Relaxed structures from a DFT study of these cases:
- MoO2Cl2 adsorbed on a full inhibitor layer of aniline (bound by aniline → aniline*; 0.9 per nm²) on amorphous Al2O3 with 7.2 F per nm²
- the reaction MoO2Cl2 → MoO2Cl* + Cl* at a full inhibitor layer of aniline (bound by aniline → aniline*; 0.9 per nm²) on amorphous Al2O3 with 7.2 F per nm²
- the reaction [C6H7N]* + MoO2Cl2 → [C6H7N]·MoO2Cl2 at a full inhibitor layer of aniline (bound by aniline → aniline*; 0.9 per nm²) on amorphous Al2O3 with 7.2 F per nm²

They can include metastable forms and reference structures, such as a clean host or a free molecule. Learned potentials proposed many of the starting structures, and made any amorphous part.

A slab (Al36C6Cl2F8H13MoNO55), relaxed in r2SCAN+rVV10 with the first 52 atoms held:
122
Lattice="10.3634 0 0 -0.0736 10.699 0 0 0 27.5" pbc="T T F"
H 0.559 4.656 6
H 9.607 0.713 6.199
H 5.632 10.403 6.731
O 0.467 5.129 6.829
O 9.748 10.666 6.761
H 9.216 6.821 7.071
O 5.081 10.394 7.52
H 5.85 3.325 7.611
H 1.074 0.032 7.696
O 8.667 6.339 7.703
O 9.895 2.857 7.856
O 7.309 9.059 7.923
O 7.394 1.112 8.008
O 5.21 2.731 8.013
O 2.407 3.369 8.13
Al 9.449 4.684 8.081
Al 1.776 5.05 8.104
O 2.843 6.349 8.106
Al 8.641 10.293 8.097
O 1.708 0.529 8.281
Al 1.059 2.227 8.485
Al 5.694 1.061 8.626
O 7.882 4.029 8.639
O 9.609 8.793 8.656
Al 8.473 2.212 8.85
Al 5.698 9.097 8.78
Al 8.071 7.672 8.858
O 3.776 9.044 9.201
Al 3.864 3.176 9.336
O 0.419 4.942 9.326
O 9.387 0.712 9.424
Al 3.141 7.388 9.432
O 4.031 1.361 9.509
O 6.329 7.542 9.528
Al 2.936 10.63 9.5
O 5.972 10.427 9.972
Al 6.879 4.149 10.114
O 0.801 2.328 10.245
O 5.134 4.168 10.174
Al 10.305 8.272 10.16
O 1.593 7.613 10.329
O 9.011 7.104 10.36
O 7.605 2.534 10.503
O 2.728 4.054 10.619
Al 0.226 0.58 10.739
O 4.096 6.629 10.674
Al 0.954 4.024 10.781
O 1.936 10.629 10.955
O 7.274 5.504 11.122
Al 5.875 6.843 11.183
O 9.971 9.604 11.252
Al 4.009 4.947 11.604
Al 8.875 5.928 11.692
Al 5.931 10.085 11.677
O 10.046 4.573 11.878
Al 8.147 1.822 12.032
Al 1.961 7.387 12.027
O 9.83 1.253 12.248
O 6.388 8.372 12.199
O 2.37 5.787 12.338
O 7.087 0.503 12.508
O 5.261 5.792 12.589
O 4.5 10.53 12.641
O 0.292 7.488 12.674
Al 2.637 10.434 12.71
Al 10.04 9.162 12.914
O 2.8 8.563 13.042
O 8.1 3.18 13.147
O 2.347 1.39 13.424
O 5.374 2.341 13.459
O 3.471 3.999 13.468
O 8.659 5.897 13.53
O 0.891 10.169 13.599
Al 9.584 4.257 13.683
Al 0.491 1.18 13.761
F 0.454 2.967 13.938
Al 7.065 8.396 13.919
Al 5.777 0.621 13.982
Al 2.32 5.197 13.972
O 8.844 8.543 14.01
Al 3.689 2.368 14.052
Al 6.76 3.065 14.304
Al 5.185 5.858 14.313
Al 10.035 6.918 14.334
O 0.638 5.37 14.417
Al 2.825 8.028 14.746
O 6.629 9.899 14.69
O 3.491 6.376 14.789
O 6.513 6.985 14.804
F 4.306 0.857 15.039
O 6.201 4.567 15
O 9.565 1.117 15.129
O 6.958 1.597 15.243
F 1.117 7.81 15.177
O 8.789 4.067 15.375
Al 7.691 5.609 15.372
Al 7.99 0.203 15.522
F 3.523 9.117 15.75
O 3.156 2.996 15.82
F 9.097 6.709 15.851
Al 9.421 2.613 16.157
F 0.707 2.876 16.619
F 8.236 10.111 16.946
Mo 2.742 2.251 17.351
N 7.34 5.509 17.364
Cl 1.617 0.308 17.531
F 8.558 2.408 17.566
H 7.241 4.522 17.604
H 8.179 5.84 17.833
C 6.191 6.27 17.812
H 7.253 8.149 17.75
H 4.911 4.555 17.906
C 6.31 7.648 17.946
C 4.978 5.632 18.015
Cl 4.742 1.547 18.068
C 5.193 8.388 18.296
C 3.863 6.385 18.369
H 5.278 9.463 18.38
O 2.403 3.414 18.497
H 2.918 5.885 18.535
C 3.969 7.762 18.509
H 3.1 8.351 18.771

A slab (Al36C6Cl2F8H13MoNO55), relaxed in r2SCAN+rVV10 with the first 52 atoms held:
122
Lattice="10.3634 0 0 -0.0736 10.699 0 0 0 27.5" pbc="T T F"
H 0.559 4.656 6
H 9.607 0.713 6.199
H 5.632 10.403 6.731
O 0.467 5.129 6.829
O 9.748 10.666 6.761
H 9.216 6.821 7.071
O 5.081 10.394 7.52
H 5.85 3.325 7.611
H 1.074 0.032 7.696
O 8.667 6.339 7.703
O 9.895 2.857 7.856
O 7.309 9.059 7.923
O 7.394 1.112 8.008
O 5.21 2.731 8.013
O 2.407 3.369 8.13
Al 9.449 4.684 8.081
Al 1.776 5.05 8.104
O 2.843 6.349 8.106
Al 8.641 10.293 8.097
O 1.708 0.529 8.281
Al 1.059 2.227 8.485
Al 5.694 1.061 8.626
O 7.882 4.029 8.639
O 9.609 8.793 8.656
Al 8.473 2.212 8.85
Al 5.698 9.097 8.78
Al 8.071 7.672 8.858
O 3.776 9.044 9.201
Al 3.864 3.176 9.336
O 0.419 4.942 9.326
O 9.387 0.712 9.424
Al 3.141 7.388 9.432
O 4.031 1.361 9.509
O 6.329 7.542 9.528
Al 2.936 10.63 9.5
O 5.972 10.427 9.972
Al 6.879 4.149 10.114
O 0.801 2.328 10.245
O 5.134 4.168 10.174
Al 10.305 8.272 10.16
O 1.593 7.613 10.329
O 9.011 7.104 10.36
O 7.605 2.534 10.503
O 2.728 4.054 10.619
Al 0.226 0.58 10.739
O 4.096 6.629 10.674
Al 0.954 4.024 10.781
O 1.936 10.629 10.955
O 7.274 5.504 11.122
Al 5.875 6.843 11.183
O 9.971 9.604 11.252
Al 4.009 4.947 11.604
Al 8.878 5.932 11.698
Al 5.92 10.074 11.672
O 10.062 4.585 11.891
Al 8.145 1.836 12.035
Al 1.984 7.306 12.039
O 9.829 1.274 12.247
O 6.361 8.353 12.189
O 7.055 0.532 12.478
O 2.438 5.689 12.453
O 5.225 5.711 12.624
O 4.485 10.522 12.623
O 0.303 7.46 12.668
Al 2.627 10.462 12.696
Al 10.062 9.151 12.911
O 2.758 8.572 13.013
O 8.065 3.208 13.132
O 2.347 1.436 13.412
O 5.257 2.386 13.435
O 8.63 5.908 13.515
O 0.883 10.2 13.6
Al 9.554 4.277 13.711
Al 0.476 1.214 13.776
Al 5.756 0.644 13.924
Al 7.025 8.358 13.922
F 0.441 3.001 13.977
O 8.821 8.531 13.97
Al 6.684 3.087 14.249
O 3.505 4.092 14.224
Al 2.278 5.283 14.169
Al 3.636 2.338 14.26
Al 9.961 6.945 14.344
Al 5.047 5.767 14.372
O 0.576 5.419 14.475
O 6.606 9.894 14.636
O 3.431 6.553 14.844
O 6.434 6.948 14.788
Al 2.726 8.162 14.752
O 6.168 4.546 15.043
F 4.368 0.834 15.054
O 9.528 1.153 15.126
O 6.926 1.597 15.14
F 1.015 7.878 15.168
O 8.746 4.095 15.384
Al 7.617 5.608 15.395
Al 7.951 0.21 15.474
F 3.241 9.346 15.759
F 9 6.738 15.854
O 2.751 2.387 16.009
Al 9.275 2.621 16.195
F 0.434 2.897 16.934
F 8.213 10.089 16.879
N 7.252 5.512 17.388
F 8.247 2.349 17.48
Mo 2.379 1.815 17.595
H 7.083 4.531 17.614
Cl 0.958 0.087 17.693
H 4.733 4.728 17.848
C 6.142 6.349 17.797
H 7.333 8.147 17.76
H 8.097 5.788 17.881
C 6.351 7.717 17.924
C 4.879 5.798 17.954
O 3.791 1.084 18.092
C 5.276 8.542 18.215
C 3.808 6.637 18.253
H 5.433 9.611 18.289
H 2.819 6.212 18.379
C 4.003 8.005 18.382
H 3.166 8.658 18.592
Cl 2.239 3.436 19.159

A slab (Al36C6F8H13NO53), relaxed in r2SCAN+rVV10 with the first 52 atoms held:
117
Lattice="10.3634 0 0 -0.0736 10.699 0 0 0 25" pbc="T T F"
H 0.559 4.656 6
H 9.607 0.713 6.199
H 5.632 10.403 6.731
O 0.467 5.129 6.829
O 9.748 10.666 6.761
H 9.216 6.821 7.071
O 5.081 10.394 7.52
H 5.85 3.325 7.611
H 1.074 0.032 7.696
O 8.667 6.339 7.703
O 9.895 2.857 7.856
O 7.309 9.059 7.923
O 7.394 1.112 8.008
O 5.21 2.731 8.013
O 2.407 3.369 8.13
Al 9.449 4.684 8.081
Al 1.776 5.05 8.104
O 2.843 6.349 8.106
Al 8.641 10.293 8.097
O 1.708 0.529 8.281
Al 1.059 2.227 8.485
Al 5.694 1.061 8.626
O 7.882 4.029 8.639
O 9.609 8.793 8.656
Al 8.473 2.212 8.85
Al 5.698 9.097 8.78
Al 8.071 7.672 8.858
O 3.776 9.044 9.201
Al 3.864 3.176 9.336
O 0.419 4.942 9.326
O 9.387 0.712 9.424
Al 3.141 7.388 9.432
O 4.031 1.361 9.509
O 6.329 7.542 9.528
Al 2.936 10.63 9.5
O 5.972 10.427 9.972
Al 6.879 4.149 10.114
O 0.801 2.328 10.245
O 5.134 4.168 10.174
Al 10.305 8.272 10.16
O 1.593 7.613 10.329
O 9.011 7.104 10.36
O 7.605 2.534 10.503
O 2.728 4.054 10.619
Al 0.226 0.58 10.739
O 4.096 6.629 10.674
Al 0.954 4.024 10.781
O 1.936 10.629 10.955
O 7.274 5.504 11.122
Al 5.875 6.843 11.183
O 9.971 9.604 11.252
Al 4.009 4.947 11.604
Al 8.876 5.945 11.704
Al 5.9 10.094 11.683
O 10.067 4.611 11.88
Al 8.141 1.84 12.037
Al 1.989 7.242 12.042
O 9.813 1.253 12.24
O 6.351 8.373 12.201
O 7.027 0.558 12.476
O 2.479 5.629 12.519
O 5.216 5.715 12.639
O 0.311 7.449 12.66
Al 2.603 10.428 12.694
O 4.469 10.545 12.669
Al 10.083 9.146 12.905
O 2.765 8.537 12.976
O 8.066 3.232 13.105
O 2.314 1.424 13.346
O 5.247 2.461 13.315
O 8.628 5.928 13.516
O 0.895 10.192 13.604
Al 9.56 4.295 13.703
Al 0.455 1.212 13.772
Al 5.742 0.69 13.939
F 0.428 3.006 13.884
Al 7.061 8.44 13.93
O 8.846 8.543 13.966
Al 3.634 2.33 14.057
Al 6.669 3.146 14.196
Al 2.279 5.232 14.262
Al 9.975 6.957 14.349
Al 5.145 5.926 14.383
O 0.571 5.439 14.469
O 3.266 3.898 14.554
O 6.616 9.964 14.649
Al 2.77 8.14 14.72
O 3.482 6.531 14.828
O 6.494 7.037 14.813
O 6.188 4.618 14.97
F 4.291 1.043 15.081
O 9.514 1.185 15.107
O 6.85 1.666 15.111
F 1.069 7.88 15.161
O 8.767 4.114 15.367
Al 7.662 5.625 15.389
Al 7.925 0.331 15.525
F 3.407 9.356 15.612
F 9.027 6.754 15.865
Al 9.481 2.696 16.181
F 0.704 2.967 16.616
F 8.12 10.179 16.919
F 8.431 2.394 17.447
N 7.171 5.515 17.355
H 5.055 3.891 17.555
H 7.327 4.537 17.611
C 4.809 4.935 17.717
C 5.805 5.902 17.671
H 6.29 7.999 17.78
H 7.823 6.07 17.904
C 5.509 7.248 17.851
H 2.715 4.568 17.983
C 3.495 5.321 17.959
C 4.194 7.622 18.103
C 3.188 6.663 18.157
H 3.96 8.67 18.239
H 2.165 6.963 18.351

A slab (Al36C6Cl2F8H13MoNO55), relaxed in r2SCAN+rVV10 with the first 52 atoms held:
122
Lattice="10.3634 0 0 -0.0736 10.699 0 0 0 27.5" pbc="T T F"
H 0.559 4.656 6
H 9.607 0.713 6.199
H 5.632 10.403 6.731
O 0.467 5.129 6.829
O 9.748 10.666 6.761
H 9.216 6.821 7.071
O 5.081 10.394 7.52
H 5.85 3.325 7.611
H 1.074 0.032 7.696
O 8.667 6.339 7.703
O 9.895 2.857 7.856
O 7.309 9.059 7.923
O 7.394 1.112 8.008
O 5.21 2.731 8.013
O 2.407 3.369 8.13
Al 9.449 4.684 8.081
Al 1.776 5.05 8.104
O 2.843 6.349 8.106
Al 8.641 10.293 8.097
O 1.708 0.529 8.281
Al 1.059 2.227 8.485
Al 5.694 1.061 8.626
O 7.882 4.029 8.639
O 9.609 8.793 8.656
Al 8.473 2.212 8.85
Al 5.698 9.097 8.78
Al 8.071 7.672 8.858
O 3.776 9.044 9.201
Al 3.864 3.176 9.336
O 0.419 4.942 9.326
O 9.387 0.712 9.424
Al 3.141 7.388 9.432
O 4.031 1.361 9.509
O 6.329 7.542 9.528
Al 2.936 10.63 9.5
O 5.972 10.427 9.972
Al 6.879 4.149 10.114
O 0.801 2.328 10.245
O 5.134 4.168 10.174
Al 10.305 8.272 10.16
O 1.593 7.613 10.329
O 9.011 7.104 10.36
O 7.605 2.534 10.503
O 2.728 4.054 10.619
Al 0.226 0.58 10.739
O 4.096 6.629 10.674
Al 0.954 4.024 10.781
O 1.936 10.629 10.955
O 7.274 5.504 11.122
Al 5.875 6.843 11.183
O 9.971 9.604 11.252
Al 4.009 4.947 11.604
Al 8.876 5.944 11.704
Al 5.892 10.091 11.679
O 10.073 4.614 11.883
Al 8.136 1.843 12.041
Al 1.989 7.239 12.04
O 9.806 1.257 12.236
O 6.345 8.379 12.211
O 7.017 0.556 12.469
O 2.483 5.629 12.523
O 5.218 5.721 12.641
O 0.311 7.441 12.656
Al 2.597 10.428 12.696
O 4.468 10.546 12.672
Al 10.079 9.136 12.903
O 2.759 8.539 12.972
O 8.06 3.265 13.08
O 2.295 1.423 13.348
O 5.206 2.495 13.252
O 8.623 5.92 13.52
O 0.884 10.185 13.608
Al 9.549 4.301 13.702
Al 0.432 1.198 13.769
Al 5.75 0.708 13.918
F 0.402 2.999 13.908
Al 7.065 8.459 13.941
Al 3.616 2.339 14.042
O 8.845 8.519 13.954
Al 6.624 3.19 14.119
Al 2.277 5.236 14.268
Al 9.968 6.952 14.346
Al 5.144 5.953 14.383
O 0.566 5.434 14.469
O 3.247 3.895 14.573
Al 2.759 8.15 14.718
O 6.638 9.979 14.694
O 3.479 6.543 14.827
O 6.496 7.054 14.822
O 6.854 1.722 15.006
O 6.182 4.634 14.965
F 4.308 1.067 15.059
O 9.472 1.199 15.09
F 1.063 7.876 15.159
O 8.769 4.11 15.403
Al 7.652 5.627 15.409
Al 7.83 0.388 15.639
F 3.392 9.385 15.587
F 9.027 6.74 15.869
Al 9.562 2.696 16.116
F 0.769 2.974 16.583
Cl 9.071 9.723 17.069
F 6.868 0.409 17.18
N 7.136 5.566 17.374
F 8.651 2.165 17.465
H 4.973 3.992 17.553
H 7.262 4.599 17.679
C 4.754 5.042 17.713
C 5.774 5.985 17.677
H 6.318 8.061 17.832
H 7.79 6.128 17.915
C 5.514 7.335 17.872
H 2.654 4.728 17.982
C 3.451 5.463 17.96
C 4.211 7.744 18.125
C 3.18 6.811 18.167
H 4.007 8.796 18.277
H 2.166 7.138 18.369
Mo 8.027 0.348 18.93
O 9.513 0.594 19.661
O 7.326 9.685 19.677
Cl 6.703 2.023 19.755

A slab (Al36C6Cl2F8H13MoNO55), relaxed in r2SCAN+rVV10 with the first 52 atoms held:
122
Lattice="10.3634 0 0 -0.0736 10.699 0 0 0 27.5" pbc="T T F"
H 0.559 4.656 6
H 9.607 0.713 6.199
H 5.632 10.403 6.731
O 0.467 5.129 6.829
O 9.748 10.666 6.761
H 9.216 6.821 7.071
O 5.081 10.394 7.52
H 5.85 3.325 7.611
H 1.074 0.032 7.696
O 8.667 6.339 7.703
O 9.895 2.857 7.856
O 7.309 9.059 7.923
O 7.394 1.112 8.008
O 5.21 2.731 8.013
O 2.407 3.369 8.13
Al 9.449 4.684 8.081
Al 1.776 5.05 8.104
O 2.843 6.349 8.106
Al 8.641 10.293 8.097
O 1.708 0.529 8.281
Al 1.059 2.227 8.485
Al 5.694 1.061 8.626
O 7.882 4.029 8.639
O 9.609 8.793 8.656
Al 8.473 2.212 8.85
Al 5.698 9.097 8.78
Al 8.071 7.672 8.858
O 3.776 9.044 9.201
Al 3.864 3.176 9.336
O 0.419 4.942 9.326
O 9.387 0.712 9.424
Al 3.141 7.388 9.432
O 4.031 1.361 9.509
O 6.329 7.542 9.528
Al 2.936 10.63 9.5
O 5.972 10.427 9.972
Al 6.879 4.149 10.114
O 0.801 2.328 10.245
O 5.134 4.168 10.174
Al 10.305 8.272 10.16
O 1.593 7.613 10.329
O 9.011 7.104 10.36
O 7.605 2.534 10.503
O 2.728 4.054 10.619
Al 0.226 0.58 10.739
O 4.096 6.629 10.674
Al 0.954 4.024 10.781
O 1.936 10.629 10.955
O 7.274 5.504 11.122
Al 5.875 6.843 11.183
O 9.971 9.604 11.252
Al 4.009 4.947 11.604
Al 8.877 5.944 11.705
Al 5.893 10.091 11.679
O 10.073 4.614 11.883
Al 8.137 1.842 12.041
Al 1.989 7.24 12.041
O 9.807 1.256 12.237
O 6.346 8.379 12.21
O 7.019 0.555 12.469
O 2.482 5.629 12.521
O 5.217 5.722 12.639
O 0.31 7.44 12.655
Al 2.597 10.427 12.696
O 4.468 10.545 12.672
Al 10.078 9.136 12.903
O 2.758 8.539 12.975
O 8.063 3.263 13.082
O 2.294 1.421 13.345
O 5.21 2.492 13.252
O 8.622 5.919 13.521
O 0.883 10.186 13.609
Al 9.549 4.301 13.705
Al 0.433 1.2 13.77
Al 5.751 0.706 13.919
F 0.403 3 13.907
Al 7.064 8.458 13.939
Al 3.618 2.336 14.037
O 8.845 8.518 13.953
Al 6.627 3.187 14.12
Al 2.276 5.233 14.266
Al 9.968 6.951 14.346
Al 5.144 5.952 14.38
O 0.566 5.434 14.469
O 3.248 3.892 14.561
Al 2.762 8.145 14.721
O 6.64 9.979 14.693
O 3.478 6.537 14.824
O 6.492 7.057 14.823
O 6.853 1.72 15.01
O 6.187 4.635 14.956
F 4.306 1.063 15.057
O 9.474 1.204 15.092
F 1.064 7.875 15.158
O 8.766 4.111 15.408
Al 7.649 5.63 15.408
Al 7.835 0.386 15.636
F 3.407 9.365 15.601
F 9.027 6.739 15.869
Al 9.559 2.698 16.124
F 0.768 2.982 16.586
Cl 9.084 9.712 17.05
F 6.882 0.401 17.182
N 7.109 5.617 17.373
F 8.659 2.159 17.475
H 5.129 3.822 17.49
H 7.345 4.694 17.74
C 4.792 4.839 17.658
C 5.704 5.888 17.65
H 6.011 8.011 17.841
H 2.732 4.292 17.877
C 3.447 5.107 17.882
H 7.687 6.285 17.88
C 5.292 7.199 17.856
C 3.025 6.415 18.102
C 3.947 7.457 18.092
H 1.978 6.621 18.289
H 3.626 8.477 18.259
Mo 8.044 0.312 18.926
O 9.531 0.568 19.653
O 7.362 9.631 19.658
Cl 6.712 1.964 19.779

A slab (Al36C6F8H13NO53), relaxed in r2SCAN+rVV10 with the first 52 atoms held:
117
Lattice="10.3634 0 0 -0.0736 10.699 0 0 0 25" pbc="T T F"
H 0.559 4.656 6
H 9.607 0.713 6.199
H 5.632 10.403 6.731
O 0.467 5.129 6.829
O 9.748 10.666 6.761
H 9.216 6.821 7.071
O 5.081 10.394 7.52
H 5.85 3.325 7.611
H 1.074 0.032 7.696
O 8.667 6.339 7.703
O 9.895 2.857 7.856
O 7.309 9.059 7.923
O 7.394 1.112 8.008
O 5.21 2.731 8.013
O 2.407 3.369 8.13
Al 9.449 4.684 8.081
Al 1.776 5.05 8.104
O 2.843 6.349 8.106
Al 8.641 10.293 8.097
O 1.708 0.529 8.281
Al 1.059 2.227 8.485
Al 5.694 1.061 8.626
O 7.882 4.029 8.639
O 9.609 8.793 8.656
Al 8.473 2.212 8.85
Al 5.698 9.097 8.78
Al 8.071 7.672 8.858
O 3.776 9.044 9.201
Al 3.864 3.176 9.336
O 0.419 4.942 9.326
O 9.387 0.712 9.424
Al 3.141 7.388 9.432
O 4.031 1.361 9.509
O 6.329 7.542 9.528
Al 2.936 10.63 9.5
O 5.972 10.427 9.972
Al 6.879 4.149 10.114
O 0.801 2.328 10.245
O 5.134 4.168 10.174
Al 10.305 8.272 10.16
O 1.593 7.613 10.329
O 9.011 7.104 10.36
O 7.605 2.534 10.503
O 2.728 4.054 10.619
Al 0.226 0.58 10.739
O 4.096 6.629 10.674
Al 0.954 4.024 10.781
O 1.936 10.629 10.955
O 7.274 5.504 11.122
Al 5.875 6.843 11.183
O 9.971 9.604 11.252
Al 4.009 4.947 11.604
Al 8.876 5.944 11.703
Al 5.901 10.093 11.683
O 10.067 4.61 11.88
Al 8.141 1.839 12.036
Al 1.989 7.243 12.042
O 9.813 1.253 12.24
O 6.35 8.372 12.202
O 7.029 0.555 12.477
O 2.479 5.631 12.518
O 5.217 5.716 12.638
O 0.312 7.449 12.66
Al 2.602 10.427 12.693
O 4.47 10.545 12.668
Al 10.082 9.145 12.905
O 2.767 8.537 12.98
O 8.068 3.229 13.107
O 2.314 1.423 13.344
O 5.252 2.457 13.318
O 8.628 5.927 13.515
O 0.895 10.191 13.605
Al 9.559 4.294 13.703
Al 0.455 1.212 13.772
Al 5.744 0.687 13.941
F 0.428 3.006 13.887
Al 7.06 8.439 13.931
O 8.847 8.541 13.967
Al 3.636 2.326 14.053
Al 6.674 3.143 14.201
Al 2.277 5.229 14.26
Al 9.974 6.955 14.348
Al 5.144 5.924 14.381
O 3.266 3.895 14.545
O 0.57 5.437 14.468
Al 2.772 8.136 14.723
O 6.616 9.963 14.651
O 3.481 6.525 14.829
O 6.491 7.037 14.817
O 6.19 4.617 14.967
F 4.288 1.038 15.081
O 9.517 1.186 15.109
O 6.851 1.664 15.116
F 1.071 7.877 15.161
O 8.764 4.113 15.37
Al 7.658 5.625 15.393
Al 7.929 0.33 15.529
F 3.418 9.334 15.631
F 9.025 6.75 15.866
Al 9.481 2.695 16.182
F 0.702 2.973 16.625
F 8.128 10.171 16.918
F 8.433 2.387 17.449
N 7.166 5.531 17.364
H 5.188 3.749 17.537
H 7.4 4.577 17.65
C 4.856 4.768 17.705
C 5.773 5.812 17.674
H 6.09 7.938 17.806
H 2.793 4.236 17.942
C 3.514 5.046 17.937
H 7.77 6.157 17.891
C 5.37 7.128 17.865
C 3.101 6.357 18.147
C 4.028 7.394 18.112
H 2.055 6.572 18.335
H 3.711 8.419 18.26

A slab (Al36C6Cl2F8H13MoNO55), relaxed in r2SCAN+rVV10 with the first 52 atoms held:
122
Lattice="10.3634 0 0 -0.0736 10.699 0 0 0 27.5" pbc="T T F"
H 0.559 4.656 6
H 9.607 0.713 6.199
H 5.632 10.403 6.731
O 0.467 5.129 6.829
O 9.748 10.666 6.761
H 9.216 6.821 7.071
O 5.081 10.394 7.52
H 5.85 3.325 7.611
H 1.074 0.032 7.696
O 8.667 6.339 7.703
O 9.895 2.857 7.856
O 7.309 9.059 7.923
O 7.394 1.112 8.008
O 5.21 2.731 8.013
O 2.407 3.369 8.13
Al 9.449 4.684 8.081
Al 1.776 5.05 8.104
O 2.843 6.349 8.106
Al 8.641 10.293 8.097
O 1.708 0.529 8.281
Al 1.059 2.227 8.485
Al 5.694 1.061 8.626
O 7.882 4.029 8.639
O 9.609 8.793 8.656
Al 8.473 2.212 8.85
Al 5.698 9.097 8.78
Al 8.071 7.672 8.858
O 3.776 9.044 9.201
Al 3.864 3.176 9.336
O 0.419 4.942 9.326
O 9.387 0.712 9.424
Al 3.141 7.388 9.432
O 4.031 1.361 9.509
O 6.329 7.542 9.528
Al 2.936 10.63 9.5
O 5.972 10.427 9.972
Al 6.879 4.149 10.114
O 0.801 2.328 10.245
O 5.134 4.168 10.174
Al 10.305 8.272 10.16
O 1.593 7.613 10.329
O 9.011 7.104 10.36
O 7.605 2.534 10.503
O 2.728 4.054 10.619
Al 0.226 0.58 10.739
O 4.096 6.629 10.674
Al 0.954 4.024 10.781
O 1.936 10.629 10.955
O 7.274 5.504 11.122
Al 5.875 6.843 11.183
O 9.971 9.604 11.252
Al 4.009 4.947 11.604
Al 8.883 5.937 11.68
Al 5.889 10.094 11.684
O 10.069 4.615 11.875
Al 8.138 1.827 12.035
Al 1.986 7.247 12.045
O 9.814 1.26 12.231
O 6.339 8.377 12.208
O 7.024 0.548 12.475
O 2.469 5.631 12.522
O 5.213 5.704 12.649
O 0.309 7.441 12.667
Al 2.599 10.432 12.696
O 4.462 10.548 12.671
Al 10.067 9.148 12.908
O 2.757 8.537 12.99
O 8.058 3.242 13.083
O 2.318 1.423 13.346
O 5.241 2.476 13.294
O 8.626 5.899 13.494
O 0.888 10.191 13.6
Al 9.581 4.244 13.686
Al 0.452 1.222 13.775
F 0.494 3.032 13.818
O 8.832 8.491 13.944
Al 5.753 0.681 13.955
Al 3.637 2.338 14.042
Al 7.041 8.494 13.959
Al 6.661 3.138 14.182
Al 2.257 5.229 14.263
Al 5.09 5.915 14.39
Al 9.975 6.97 14.362
O 3.293 3.922 14.537
O 0.545 5.435 14.486
Al 2.742 8.153 14.735
O 6.594 9.992 14.696
O 3.448 6.54 14.838
O 6.472 7.03 14.772
O 6.191 4.628 14.987
F 4.283 1.063 15.082
O 9.531 1.259 15.053
O 6.831 1.674 15.088
Al 7.683 5.64 15.066
F 1.036 7.882 15.181
O 8.709 4.086 15.345
F 3.379 9.353 15.646
Al 7.979 0.416 15.661
F 8.922 6.678 15.859
Al 9.418 2.714 16.28
F 0.687 2.887 16.607
F 8.354 9.816 16.625
F 8.307 1.655 17.132
H 6.914 4.736 17.21
H 4.767 3.795 17.571
H 7.316 6.343 17.56
H 2.353 4.29 17.731
C 4.431 4.81 17.758
N 6.756 5.534 17.818
C 3.074 5.092 17.852
C 5.365 5.838 17.89
O 9.023 3.901 17.997
C 2.647 6.397 18.079
C 4.942 7.149 18.1
H 1.589 6.618 18.153
C 3.583 7.421 18.2
H 5.67 7.952 18.165
H 3.257 8.442 18.355
Mo 8.499 4.521 19.506
Cl 8.911 6.738 19.694
Cl 6.589 3.569 20.22
O 9.582 3.921 20.63

A slab (Al36F8H6O53), relaxed in r2SCAN+rVV10 with the first 52 atoms held:
103
Lattice="10.3634 0 0 -0.0736 10.699 0 0 0 27.5" pbc="T T F"
H 0.559 4.656 6
H 9.607 0.713 6.199
H 5.632 10.403 6.731
O 0.467 5.129 6.829
O 9.748 10.666 6.761
H 9.216 6.821 7.071
O 5.081 10.394 7.52
H 5.85 3.325 7.611
H 1.074 0.032 7.696
O 8.667 6.339 7.703
O 9.895 2.857 7.856
O 7.309 9.059 7.923
O 7.394 1.112 8.008
O 5.21 2.731 8.013
O 2.407 3.369 8.13
Al 9.449 4.684 8.081
Al 1.776 5.05 8.104
O 2.843 6.349 8.106
Al 8.641 10.293 8.097
O 1.708 0.529 8.281
Al 1.059 2.227 8.485
Al 5.694 1.061 8.626
O 7.882 4.029 8.639
O 9.609 8.793 8.656
Al 8.473 2.212 8.85
Al 5.698 9.097 8.78
Al 8.071 7.672 8.858
O 3.776 9.044 9.201
Al 3.864 3.176 9.336
O 0.419 4.942 9.326
O 9.387 0.712 9.424
Al 3.141 7.388 9.432
O 4.031 1.361 9.509
O 6.329 7.542 9.528
Al 2.936 10.63 9.5
O 5.972 10.427 9.972
Al 6.879 4.149 10.114
O 0.801 2.328 10.245
O 5.134 4.168 10.174
Al 10.305 8.272 10.16
O 1.593 7.613 10.329
O 9.011 7.104 10.36
O 7.605 2.534 10.503
O 2.728 4.054 10.619
Al 0.226 0.58 10.739
O 4.096 6.629 10.674
Al 0.954 4.024 10.781
O 1.936 10.629 10.955
O 7.274 5.504 11.122
Al 5.875 6.843 11.183
O 9.971 9.604 11.252
Al 4.009 4.947 11.604
Al 8.883 5.943 11.691
Al 5.891 10.092 11.683
O 10.067 4.608 11.883
Al 8.129 1.839 12.044
Al 1.979 7.237 12.044
O 9.811 1.27 12.223
O 6.342 8.376 12.21
O 7.016 0.556 12.472
O 2.472 5.627 12.527
O 5.211 5.704 12.651
O 0.296 7.427 12.658
Al 2.603 10.425 12.689
O 4.46 10.549 12.661
Al 10.067 9.135 12.905
O 2.759 8.524 12.982
O 8.046 3.246 13.102
O 2.308 1.423 13.334
O 5.232 2.493 13.309
O 8.612 5.896 13.508
O 0.895 10.178 13.584
Al 0.457 1.202 13.746
Al 9.569 4.26 13.693
Al 5.75 0.688 13.947
F 0.456 3.014 13.89
O 8.833 8.493 13.947
Al 7.043 8.492 13.965
Al 3.626 2.332 14.053
Al 6.647 3.156 14.214
Al 2.251 5.224 14.269
Al 5.102 5.931 14.39
Al 9.963 6.968 14.375
O 0.538 5.433 14.477
O 3.247 3.898 14.561
Al 2.743 8.145 14.728
O 6.592 9.993 14.689
O 6.471 7.039 14.781
O 3.447 6.526 14.861
O 9.526 1.195 15.023
O 6.177 4.646 15.025
F 4.277 1.041 15.064
O 6.831 1.672 15.082
Al 7.678 5.641 15.122
F 1.038 7.876 15.165
O 8.7 4.083 15.368
F 3.403 9.337 15.625
Al 7.937 0.397 15.672
F 8.924 6.682 15.863
Al 9.41 2.634 16.136
F 8.338 9.849 16.665
F 0.519 2.992 16.787
F 8.309 1.758 17.122
